Relaxed structures: Fddd TiGe2(001) on P3221 SiO2(10-11)

5 cells of TiGe2(001) on 3 of SiO2(10-11), with [100] along [1-210]; the film is strained by −2.8% and −4.4% in the plane and +2.3% along its normal. The learned potential PET-MAD placed the film on the substrate, for up to three pairs of terminations. DFT then relaxed up to 6 Å on each side of the interface, with the rest of the substrate held and the rest of the film rigid, and the same atoms of each slab alone.

The interface (60 Ge, 108 O, 54 Si and 30 Ti atoms), relaxed in r2SCAN+rVV10:
252
Lattice="4.874 0 0 -2.437 20.5212 0 0 0 46.08" pbc="T T F"
O 3.217 0.142 7.1
O 0.78 6.982 7.1
O 3.217 13.823 7.1
O 3.18 5.485 7.246
O 0.743 12.325 7.246
O -1.694 19.166 7.246
Si 2.142 6.693 7.71
Si -0.295 13.533 7.71
Si 2.142 20.373 7.71
O 1.702 3.316 7.832
O -0.735 10.157 7.832
O 1.702 16.997 7.832
Si 2.88 4.304 8.29
Si 0.443 11.144 8.29
Si -1.994 17.985 8.29
O 0.51 1.047 8.444
O 2.947 7.887 8.444
O 0.51 14.727 8.444
Si 0.67 2.579 8.837
Si 3.107 9.419 8.837
Si 0.67 16.259 8.837
O 4.133 3.442 8.854
O 1.696 10.282 8.854
O -0.741 17.123 8.854
O 1.983 5.482 9.288
O -0.454 12.323 9.288
O 1.983 19.163 9.288
O 1.455 2.608 10.286
O -0.982 9.449 10.286
O 1.455 16.289 10.286
O 3.413 0.697 10.657
Si 1.172 5.924 10.678
O 0.976 7.538 10.657
Si -1.265 12.764 10.678
O -1.461 14.378 10.657
Si 1.172 19.605 10.678
O -0.284 5.261 10.88
O 2.153 12.101 10.88
O -0.284 18.941 10.88
Si 2.519 1.904 11.297
Si 0.082 8.745 11.297
Si 2.519 15.585 11.297
O 3.544 3.045 11.875
O 2.13 5.372 11.854
O 1.107 9.886 11.875
O -0.307 12.213 11.854
O -1.33 16.726 11.875
O 2.13 19.053 11.854
Si 3.569 4.657 12.002
Si 1.132 11.497 12.002
Si -1.305 18.338 12.002
O 1.675 1.264 12.512
O -0.762 8.105 12.512
O 1.675 14.945 12.512
O 4.112 5.041 13.47
O 1.675 11.881 13.47
O -0.762 18.721 13.47
Si 1.132 1.648 13.98
Si 3.569 8.488 13.98
Si 1.132 15.329 13.98
O 1.107 3.26 14.107
O 3.544 10.1 14.107
O 1.107 16.941 14.107
O 4.529 1.033 14.175
O 2.092 7.874 14.175
O -0.345 14.714 14.175
Si 0.173 4.455 14.652
Si 2.61 11.295 14.652
Si 0.173 18.136 14.652
O 2.092 1.036 15.129
O -0.345 7.877 15.129
O 2.092 14.717 15.129
O 1.107 5.65 15.197
O -1.33 12.49 15.197
O 1.107 19.331 15.197
Si 3.569 0.421 15.324
Si 1.132 7.262 15.324
Si -1.305 14.102 15.324
O 4.112 3.869 15.834
O 1.675 10.709 15.834
O -0.762 17.55 15.834
O 4.112 0.805 16.792
O 1.675 7.645 16.792
O -0.762 14.486 16.792
Si 3.569 4.253 17.302
Si 1.132 11.093 17.302
Si -1.305 17.933 17.302
O 3.544 5.864 17.429
O 1.107 12.705 17.429
O -1.33 19.545 17.429
O 2.092 3.638 17.497
O -0.345 10.478 17.497
O 2.092 17.319 17.497
Si 0.173 0.219 17.974
Si 2.61 7.06 17.974
Si 0.173 13.9 17.974
O 1.107 1.414 18.518
O -0.345 3.641 18.45
O 3.544 8.255 18.518
O 2.092 10.481 18.45
O 1.107 15.095 18.518
O -0.345 17.322 18.45
Si 1.132 3.026 18.645
Si 3.569 9.866 18.645
Si 1.132 16.707 18.645
O 1.675 6.474 19.155
O -0.762 13.314 19.155
O 1.675 20.154 19.155
O 1.675 3.41 20.113
O -0.762 10.25 20.113
O 1.675 17.091 20.113
Si 3.635 0.07 20.645
Si 1.027 6.872 20.582
Si -1.293 13.745 20.599
O -1.196 15.355 20.616
O -0.499 6.356 20.684
O 3.603 1.683 20.784
O 2.064 13.241 20.79
O 1.037 8.47 20.854
O -0.301 20.083 20.9
Si 2.767 16.556 21.178
Si 2.642 2.877 21.294
Si 0.172 9.746 21.344
O -1.151 17.762 21.597
O 3.616 4.08 21.738
O 1.93 6.148 21.707
O 1.195 10.932 21.727
O -0.375 13.063 21.742
Si 3.467 5.677 21.84
O 2.156 19.942 21.772
Si 1.142 12.54 21.913
Si -1.24 19.326 21.968
O 1.706 2.475 22.538
O 2.024 15.973 22.479
O -0.674 9.386 22.7
O 3.975 6.14 23.284
O 1.674 12.899 23.379
O -0.758 19.464 23.492
Si 1.595 16.486 23.936
Si 1.169 2.724 24.04
O 1.513 18.1 23.991
O -0.109 1.774 24.222
Si 3.64 9.604 24.201
O 0.119 15.926 24.166
O 0.665 4.242 24.337
O 2.333 8.668 24.401
O 3.251 11.127 24.508
O -0.917 13.636 24.517
Si -0.281 5.517 24.633
Si 2.692 12.641 24.592
Si 0.327 19.038 24.612
O 2.354 2.353 25.077
O 0.731 6.68 25.143
O 2.586 15.872 25.061
Si -0.834 15.121 25.169
O 0.928 20.406 25.157
Si 3.708 1.455 25.437
O -0.099 9.205 25.361
Si 1.222 8.171 25.485
O 3.377 5.261 25.683
O -0.311 18.193 25.853
O 1.948 13.023 25.97
Ti 2.678 5.302 27.424
Ge -0.346 14.959 27.536
Ge 2.226 8.08 27.657
Ti 2.102 13.493 27.748
Ti -0.261 17.834 27.656
Ti -0.205 9.515 27.812
Ge 2.236 2.561 27.9
Ge 0.108 4.057 27.885
Ge 2.272 10.723 27.898
Ge -0.334 12.203 27.901
Ge 2.25 16.395 27.899
Ge 2.159 19.147 27.914
Ti 4.647 1.339 27.966
Ge -0.1 6.753 27.998
Ge -0.307 20.508 27.99
Ge -1.488 14.273 30.038
Ti 0.912 15.619 30.012
Ti 3.547 3.339 30.099
Ge 1.125 4.751 30.063
Ge 3.491 6.05 30.07
Ti 1.103 7.471 30.131
Ge 3.484 8.796 30.086
Ge 1.034 10.199 30.097
Ge 0.933 12.869 30.075
Ge -1.465 17.008 30.086
Ge 0.977 18.36 30.078
Ge 3.437 0.576 30.154
Ge 1.08 1.971 30.169
Ti 3.405 11.522 30.188
Ti -1.448 19.739 30.222
Ge -0.18 2.641 32.346
Ge 2.273 4.022 32.343
Ti -0.174 5.379 32.324
Ge -0.193 8.123 32.326
Ti 2.239 9.477 32.325
Ti -0.226 13.6 32.322
Ge 2.214 14.962 32.29
Ge -0.208 16.33 32.331
Ti 2.22 17.704 32.329
Ti 2.25 1.272 32.375
Ge 2.255 6.73 32.368
Ge -0.203 10.837 32.362
Ge 2.215 12.258 32.367
Ge -0.205 19.037 32.378
Ge 2.228 20.446 32.383
Ge 1.033 0.581 34.561
Ge 3.441 1.978 34.562
Ti 1.019 3.329 34.561
Ge 3.47 4.685 34.561
Ge 1.004 6.082 34.562
Ti 3.456 7.434 34.561
Ge 1.033 8.789 34.561
Ge 3.441 10.186 34.562
Ti 1.019 11.538 34.561
Ge -1.404 12.893 34.561
Ge 1.004 14.29 34.562
Ti -1.418 15.642 34.561
Ge 1.033 16.998 34.561
Ge -1.433 18.395 34.562
Ti 1.019 19.746 34.561
Ti 4.675 1.274 36.716
Ti 2.238 5.379 36.716
Ti -0.199 9.483 36.716
Ti 2.238 13.587 36.716
Ti -0.199 17.691 36.716
Ge 2.205 2.628 36.8
Ge -0.165 4.027 36.802
Ge -0.232 6.732 36.8
Ge 2.272 8.132 36.802
Ge 2.205 10.836 36.8
Ge -0.165 12.236 36.802
Ge -0.232 14.94 36.8
Ge 2.272 16.34 36.802
Ge 2.205 19.045 36.8
Ge -0.165 20.444 36.802
Ti 3.457 3.326 38.925
Ti 1.02 7.43 38.925
Ti 3.457 11.535 38.925
Ti 1.02 15.639 38.925
Ti -1.417 19.743 38.925
Ge 3.552 0.59 39.074
Ge 0.918 1.954 39.075
Ge 1.115 4.694 39.074
Ge 3.355 6.059 39.075
Ge 3.552 8.798 39.074
Ge 0.918 10.163 39.075
Ge 1.115 12.902 39.074
Ge -1.519 14.267 39.075
Ge -1.322 17.006 39.074
Ge 0.918 18.371 39.075

The strained slab of Fddd TiGe2(001) alone (60 Ge and 30 Ti atoms), relaxed in r2SCAN+rVV10:
90
Lattice="4.874 0 0 -2.437 20.5212 0 0 0 25.6" pbc="T T F"
Ge 2.756 2.873 6.805
Ge 1.808 16.061 6.781
Ge 1.821 0.159 6.875
Ge -2.179 18.735 6.894
Ge -0.076 4.189 7.042
Ge -0.134 6.849 7.141
Ge 2.367 8.089 7.146
Ge 2.617 10.803 7.069
Ge -0.26 12.309 7.109
Ge -0.37 15.037 7.128
Ti 2.267 5.376 7.332
Ti 0.06 9.51 7.331
Ti 2.209 13.543 7.328
Ti 4.319 0.859 7.367
Ti 0.193 18.046 7.364
Ge 1.047 1.947 9.285
Ge -1.371 17.034 9.298
Ti 3.488 3.319 9.43
Ge 3.574 6.089 9.443
Ge 3.534 8.81 9.426
Ge -1.34 14.321 9.447
Ge 1.049 4.642 9.461
Ti 1.117 7.451 9.51
Ge 1.155 10.219 9.491
Ti -1.33 11.561 9.521
Ge 1.051 12.886 9.484
Ti 1.094 15.654 9.453
Ti -1.354 19.745 9.502
Ge 3.454 0.61 9.63
Ge 1.123 18.376 9.606
Ti 2.255 1.292 11.715
Ge -0.125 2.639 11.661
Ge 2.311 4.02 11.691
Ti -0.131 5.382 11.701
Ge 2.313 6.731 11.701
Ge -0.125 8.129 11.704
Ti 2.323 9.49 11.697
Ge -0.118 10.835 11.716
Ge 2.31 12.258 11.72
Ti -0.133 13.598 11.697
Ge 2.297 14.977 11.697
Ge -0.153 16.343 11.657
Ti 2.337 17.707 11.71
Ge -0.141 19.058 11.727
Ge 2.31 20.45 11.727
Ge 1.103 0.584 13.919
Ge 3.511 1.981 13.92
Ti 1.088 3.333 13.919
Ge 3.54 4.689 13.919
Ge 1.074 6.086 13.92
Ti 3.525 7.437 13.919
Ge 1.103 8.793 13.919
Ge 3.511 10.19 13.92
Ti 1.088 11.542 13.919
Ge -1.334 12.897 13.919
Ge 1.074 14.294 13.92
Ti -1.349 15.646 13.919
Ge 1.103 17.001 13.919
Ge -1.363 18.398 13.92
Ti 1.088 19.75 13.919
Ti -0.13 1.278 16.074
Ti 2.307 5.382 16.074
Ti -0.13 9.487 16.074
Ti 2.307 13.591 16.074
Ti -0.13 17.695 16.074
Ge 2.274 2.631 16.159
Ge -0.095 4.031 16.16
Ge -0.163 6.736 16.159
Ge 2.342 8.135 16.16
Ge 2.274 10.84 16.159
Ge -0.095 12.24 16.16
Ge -0.163 14.944 16.159
Ge 2.342 16.344 16.16
Ge 2.274 19.048 16.159
Ge -0.095 20.448 16.16
Ti 3.526 3.33 18.283
Ti 1.089 7.434 18.283
Ti -1.348 11.538 18.283
Ti 1.089 15.643 18.283
Ti -1.348 19.747 18.283
Ge 3.621 0.593 18.433
Ge 0.988 1.958 18.433
Ge 1.184 4.698 18.433
Ge 3.425 6.062 18.433
Ge 3.621 8.802 18.433
Ge 0.988 10.167 18.433
Ge 1.184 12.906 18.433
Ge -1.45 14.271 18.433
Ge -1.253 17.01 18.433
Ge 0.987 18.375 18.433

The interface (60 Ge, 108 O, 54 Si and 30 Ti atoms), relaxed in r2SCAN+rVV10:
252
Lattice="4.874 0 0 -2.437 20.5212 0 0 0 48" pbc="T T F"
O 4.256 2.595 7.366
O 1.819 9.436 7.366
O -0.618 16.276 7.366
Si 3.633 3.105 8.659
Si 1.196 9.945 8.659
Si -1.241 16.786 8.659
O 3.651 4.836 8.858
O 1.214 11.677 8.858
O -1.223 18.517 8.858
O 2.072 2.795 9.047
O -0.365 9.635 9.047
O 2.072 16.476 9.047
Si 3.029 5.871 9.821
Si 0.592 12.712 9.821
Si -1.845 19.552 9.821
O 1.151 0.482 9.917
O 3.588 7.322 9.917
O 1.151 14.162 9.917
Si 1.095 2.146 10.108
O 4.458 2.668 10.055
Si 3.532 8.986 10.108
O 2.021 9.509 10.055
Si 1.095 15.826 10.108
O -0.416 16.349 10.055
O 1.733 5.514 10.664
O -0.704 12.354 10.664
O 1.733 19.195 10.664
O 1.631 2.411 11.616
O -0.806 9.251 11.616
O 1.631 16.092 11.616
Si 1.123 5.906 12.138
Si -1.314 12.747 12.138
Si 1.123 19.587 12.138
O 3.544 0.659 12.241
O -0.387 5.304 12.233
O 1.107 7.499 12.241
O 2.05 12.145 12.233
O -1.33 14.34 12.241
O -0.387 18.985 12.233
Si 2.595 1.862 12.767
Si 0.158 8.702 12.767
Si 2.595 15.543 12.767
O 3.544 3.045 13.312
O 2.075 5.252 13.253
O 1.107 9.886 13.312
O -0.362 12.092 13.253
O -1.33 16.726 13.312
O 2.075 18.933 13.253
Si 3.569 4.657 13.439
Si 1.132 11.497 13.439
Si -1.305 18.338 13.439
O 1.675 1.264 13.949
O -0.762 8.105 13.949
O 1.675 14.945 13.949
O 4.112 5.041 14.907
O 1.675 11.881 14.907
O -0.762 18.721 14.907
Si 1.132 1.648 15.417
Si 3.569 8.488 15.417
Si 1.132 15.329 15.417
O 1.107 3.26 15.544
O 3.544 10.1 15.544
O 1.107 16.941 15.544
O 4.529 1.033 15.612
O 2.092 7.874 15.612
O -0.345 14.714 15.612
Si 0.173 4.455 16.089
Si 2.61 11.295 16.089
Si 0.173 18.136 16.089
O 2.092 1.036 16.565
O 1.107 5.65 16.634
O -0.345 7.877 16.565
O -1.33 12.49 16.634
O 2.092 14.717 16.565
O 1.107 19.331 16.634
Si 3.569 0.421 16.76
Si 1.132 7.262 16.76
Si -1.305 14.102 16.76
O 4.112 3.869 17.27
O 1.675 10.709 17.27
O -0.762 17.55 17.27
O 4.112 0.805 18.229
O 1.675 7.645 18.229
O -0.762 14.486 18.229
Si 3.569 4.253 18.739
Si 1.132 11.093 18.739
Si -1.305 17.933 18.739
O 2.092 3.638 18.934
O 3.544 5.864 18.865
O -0.345 10.478 18.934
O 1.107 12.705 18.865
O 2.092 17.319 18.934
O -1.33 19.545 18.865
Si 0.173 0.219 19.41
Si 2.61 7.06 19.41
Si 0.173 13.9 19.41
O -0.345 3.641 19.887
O 2.092 10.481 19.887
O -0.345 17.322 19.887
O 1.107 1.414 19.955
O 3.544 8.255 19.955
O 1.107 15.095 19.955
Si 1.132 3.026 20.082
Si 3.569 9.866 20.082
Si 1.132 16.707 20.082
O 1.675 6.474 20.592
O -0.762 13.314 20.592
O 1.675 20.154 20.592
O 1.675 3.41 21.55
O -0.762 10.25 21.55
O 1.675 17.091 21.55
O -1.228 15.328 22.049
Si 3.613 0.035 22.091
Si 1.26 6.855 22.125
O 1.143 8.472 22.142
Si -1.269 13.71 22.068
O 3.499 1.635 22.296
O -0.286 19.932 22.308
O 2.122 13.167 22.372
O -0.137 6.156 22.488
Si 2.714 16.492 22.641
Si 0.225 9.672 22.689
Si 2.555 2.862 22.788
O 2.31 6.37 23.243
O 1.164 10.88 23.19
O -0.322 13.097 23.213
O -1.23 17.685 23.152
O 2.168 19.932 23.207
O 3.519 4.019 23.337
Si -1.25 19.27 23.419
Si 1.14 12.47 23.458
Si 3.689 5.612 23.599
O -0.773 9.136 23.818
O 1.482 2.407 23.917
O 1.924 15.831 23.884
O -0.739 19.469 24.935
O 1.514 12.719 25.01
O 4.114 5.851 25.132
O 1.895 8.801 25.116
Si 3.396 9.394 25.228
Si 1.439 16.32 25.333
Si 0.972 2.725 25.419
O 1.429 17.935 25.377
O -0.071 15.802 25.502
O 3.367 10.957 25.633
O 4.282 2.363 25.672
O 1.171 4.257 25.843
Si 0.425 19.063 25.994
Si 2.603 12.289 26.147
O -1.142 13.456 26.061
O 1.319 20.409 26.18
O -0.545 8.628 26.305
O 1.81 1.719 26.378
Si 1.038 8.3 26.399
Si 0.165 5.446 26.471
Si -1.005 14.982 26.517
O 2.416 15.735 26.5
Si 3.378 1.397 26.584
O 1.235 6.72 26.582
O 1.664 9.15 27.616
O -0.282 14.953 27.964
O 3.539 1.579 28.2
Ge -0.028 18.626 28.299
Ge 1.976 12.24 28.561
Ge -1.925 19.896 29.159
Ti -0.422 5.362 29.253
Ge -0.132 2.662 29.423
Ge 2.103 4.084 29.363
Ti 1.882 9.438 29.409
Ge -0.69 10.952 29.375
Ge -0.453 16.406 29.395
Ge 2.045 6.647 29.472
Ge -0.624 8.195 29.486
Ti -0.346 13.576 29.513
Ti 2.116 1.265 29.56
Ge 2.117 14.689 29.558
Ti 2.049 17.571 29.562
Ge 0.78 4.656 31.595
Ge 3.215 6.013 31.641
Ge 0.71 10.178 31.623
Ti 0.764 15.577 31.64
Ge 3.228 0.489 31.681
Ge 0.788 1.865 31.737
Ti 3.224 3.259 31.66
Ti 0.745 7.417 31.676
Ge 3.158 8.791 31.698
Ti 3.13 11.517 31.691
Ge 0.803 12.857 31.72
Ge -1.653 14.198 31.723
Ge -1.658 16.977 31.74
Ge 0.775 18.349 31.659
Ti -1.677 19.678 31.738
Ti 4.416 1.228 33.925
Ge 1.986 2.596 33.912
Ge -0.462 3.983 33.905
Ti 1.976 5.331 33.871
Ge -0.449 6.69 33.909
Ge 1.974 8.079 33.921
Ti -0.451 9.447 33.89
Ge 1.975 10.783 33.923
Ge -0.447 12.198 33.905
Ti 1.982 13.541 33.941
Ge -0.439 14.91 33.931
Ge 1.974 16.279 33.906
Ti -0.446 17.653 33.932
Ge 1.968 18.985 33.915
Ge -0.436 20.406 33.911
Ge 0.747 0.531 36.13
Ge 3.213 1.928 36.129
Ti 0.762 3.284 36.129
Ge 3.184 4.636 36.13
Ge 0.776 6.033 36.129
Ti 3.199 7.388 36.129
Ge 0.747 8.74 36.13
Ge 3.213 10.137 36.129
Ti 0.762 11.492 36.129
Ge 3.184 12.844 36.13
Ge 0.776 14.241 36.129
Ti -1.675 15.597 36.129
Ge 0.747 16.948 36.13
Ge -1.661 18.345 36.129
Ti 0.762 19.701 36.129
Ti 1.981 1.235 38.285
Ti -0.456 5.339 38.285
Ti 1.981 9.443 38.285
Ti -0.456 13.547 38.285
Ti 1.981 17.651 38.285
Ge 4.452 2.586 38.37
Ge 1.948 3.985 38.369
Ge 2.015 6.69 38.37
Ge -0.49 8.09 38.369
Ge -0.422 10.794 38.37
Ge 1.948 12.194 38.369
Ge 2.015 14.899 38.37
Ge -0.49 16.298 38.369
Ge -0.422 19.003 38.37
Ge 1.948 20.402 38.369
Ti 3.2 3.287 40.493
Ti 0.763 7.391 40.493
Ti 3.2 11.496 40.493
Ti 0.763 15.6 40.493
Ti -1.674 19.704 40.493
Ge 3.098 0.555 40.643
Ge 0.858 1.919 40.642
Ge 0.661 4.659 40.643
Ge 3.295 6.024 40.642
Ge 3.098 8.763 40.643
Ge 0.858 10.128 40.642
Ge 0.661 12.867 40.643
Ge -1.579 14.232 40.642
Ge -1.776 16.971 40.643
Ge 0.858 18.336 40.642
